Relaxed structures from a DFT study of S at the Σ11 (113)[1-10] symmetric tilt grain boundary in fcc Cu

They can include metastable forms and reference structures, such as a clean host or a free molecule. Learned potentials proposed many of the starting structures, and made any amorphous part.

A slab (Cu176S), relaxed in r2SCAN with the first 24 atoms held:
177
Lattice="5.0567 -8.3857 0 5.0567 8.3857 0 0 0 35.59" pbc="T T F"
Cu 3.157 -3.975 16.061
Cu 5.686 -3.975 16.061
Cu 1.893 0.218 16.061
Cu 4.422 0.218 16.061
Cu 6.95 0.218 16.061
Cu 9.479 0.218 16.061
Cu 3.157 4.411 16.061
Cu 5.686 4.411 16.061
Cu 5.686 -6.247 17.254
Cu 1.893 -2.054 17.254
Cu 4.422 -2.054 17.254
Cu 6.95 -2.054 17.254
Cu 3.158 2.139 17.254
Cu 5.686 2.139 17.254
Cu 8.214 2.139 17.254
Cu 4.422 6.332 17.254
Cu 3.157 -3.977 18.452
Cu 5.686 -3.977 18.452
Cu 1.893 0.216 18.452
Cu 4.422 0.216 18.452
Cu 6.95 0.216 18.452
Cu 9.479 0.216 18.452
Cu 3.157 4.409 18.452
Cu 5.686 4.409 18.452
S 1.925 1.099 5.251
Cu 0.586 -0.202 6.414
Cu 3.256 -0.206 6.416
Cu 4.434 -4.361 6.513
Cu 6.976 -4.374 6.466
Cu 5.739 -0.191 6.51
Cu 8.214 -0.192 6.51
Cu 4.461 4.025 6.513
Cu 6.976 4.019 6.521
Cu 3.188 -2.462 7.448
Cu 5.715 -2.471 7.424
Cu 8.236 -2.471 7.425
Cu 6.976 1.728 7.438
Cu 1.917 1.755 7.423
Cu 5.706 5.925 7.446
Cu 4.417 -6.658 7.458
Cu 4.477 1.728 7.457
Cu 1.917 -0.58 8.538
Cu 4.436 -0.59 8.543
Cu 9.513 -0.589 8.541
Cu 3.185 -4.776 8.569
Cu 5.71 -4.762 8.565
Cu 6.974 -0.583 8.574
Cu 3.18 3.624 8.564
Cu 5.706 3.609 8.568
Cu 5.714 -7.041 9.61
Cu 1.914 -2.85 9.622
Cu 4.447 -2.849 9.639
Cu 6.971 -2.841 9.626
Cu 3.171 1.345 9.609
Cu 5.703 1.338 9.633
Cu 8.238 1.338 9.633
Cu 4.438 5.538 9.637
Cu 4.44 -5.133 10.717
Cu 6.968 -5.133 10.711
Cu 0.648 -0.933 10.706
Cu 3.173 -0.934 10.706
Cu 5.7 -0.939 10.712
Cu 8.235 -0.938 10.712
Cu 4.439 3.252 10.717
Cu 6.968 3.252 10.712
Cu 3.168 -3.219 11.783
Cu 5.702 -3.225 11.783
Cu 1.907 0.973 11.783
Cu 4.429 0.971 11.781
Cu 6.963 0.969 11.784
Cu 9.496 0.971 11.781
Cu 3.168 5.161 11.783
Cu 5.701 5.166 11.783
Cu 5.694 -5.514 12.873
Cu 1.902 -1.319 12.87
Cu 4.431 -1.321 12.871
Cu 6.959 -1.322 12.874
Cu 3.167 2.872 12.872
Cu 5.697 2.872 12.874
Cu 8.223 2.872 12.874
Cu 4.43 7.064 12.869
Cu 4.427 -3.603 13.927
Cu 6.955 -3.604 13.931
Cu 0.634 0.587 13.928
Cu 3.163 0.588 13.928
Cu 5.691 0.589 13.927
Cu 8.22 0.589 13.927
Cu 4.426 4.783 13.926
Cu 6.955 4.781 13.929
Cu 4.425 -5.892 15.047
Cu 3.16 -1.7 15.045
Cu 5.689 -1.699 15.047
Cu 8.219 -1.699 15.048
Cu 1.897 2.492 15.045
Cu 4.425 2.494 15.046
Cu 6.953 2.493 15.05
Cu 5.689 6.686 15.045
Cu 4.425 -5.894 19.461
Cu 3.161 -1.702 19.461
Cu 5.689 -1.702 19.462
Cu 8.218 -1.701 19.462
Cu 1.896 2.491 19.461
Cu 4.424 2.491 19.461
Cu 6.953 2.49 19.462
Cu 5.689 6.684 19.462
Cu 4.428 -3.606 20.586
Cu 6.957 -3.606 20.587
Cu 0.635 0.587 20.587
Cu 3.164 0.587 20.587
Cu 5.692 0.588 20.587
Cu 8.221 0.587 20.587
Cu 4.429 4.78 20.587
Cu 6.957 4.78 20.587
Cu 5.696 -5.517 21.634
Cu 1.903 -1.325 21.634
Cu 4.431 -1.324 21.634
Cu 6.96 -1.324 21.634
Cu 3.167 2.868 21.634
Cu 5.695 2.868 21.634
Cu 8.224 2.868 21.634
Cu 4.431 7.061 21.635
Cu 3.17 -3.226 22.734
Cu 5.699 -3.226 22.734
Cu 1.906 0.966 22.733
Cu 4.434 0.967 22.735
Cu 6.963 0.966 22.734
Cu 9.492 0.966 22.735
Cu 3.17 5.159 22.734
Cu 5.698 5.159 22.734
Cu 4.439 -5.135 23.797
Cu 6.967 -5.134 23.798
Cu 0.646 -0.942 23.798
Cu 3.174 -0.942 23.798
Cu 5.702 -0.941 23.797
Cu 8.231 -0.942 23.797
Cu 4.438 3.251 23.798
Cu 6.967 3.251 23.797
Cu 5.708 -7.043 24.887
Cu 1.914 -2.85 24.886
Cu 4.443 -2.85 24.886
Cu 6.971 -2.85 24.887
Cu 3.179 1.343 24.887
Cu 5.707 1.343 24.886
Cu 8.236 1.343 24.887
Cu 4.443 5.536 24.887
Cu 3.183 -4.762 25.962
Cu 5.711 -4.762 25.962
Cu 1.919 -0.569 25.963
Cu 4.447 -0.569 25.962
Cu 6.975 -0.569 25.962
Cu 9.504 -0.569 25.962
Cu 3.183 3.624 25.962
Cu 5.711 3.624 25.961
Cu 4.449 -6.686 27.033
Cu 3.186 -2.493 27.033
Cu 5.714 -2.493 27.033
Cu 8.242 -2.493 27.033
Cu 1.921 1.7 27.034
Cu 4.45 1.7 27.033
Cu 6.978 1.7 27.033
Cu 5.714 5.892 27.033
Cu 4.452 -4.375 28.157
Cu 6.98 -4.375 28.157
Cu 0.659 -0.182 28.158
Cu 3.188 -0.182 28.157
Cu 5.716 -0.182 28.156
Cu 8.245 -0.182 28.157
Cu 4.452 4.011 28.156
Cu 6.98 4.011 28.157
Cu 5.716 -6.28 29.085
Cu 1.924 -2.088 29.084
Cu 4.452 -2.087 29.085
Cu 6.98 -2.086 29.084
Cu 3.188 2.106 29.084
Cu 5.716 2.106 29.084
Cu 8.244 2.106 29.085
Cu 4.452 6.298 29.084
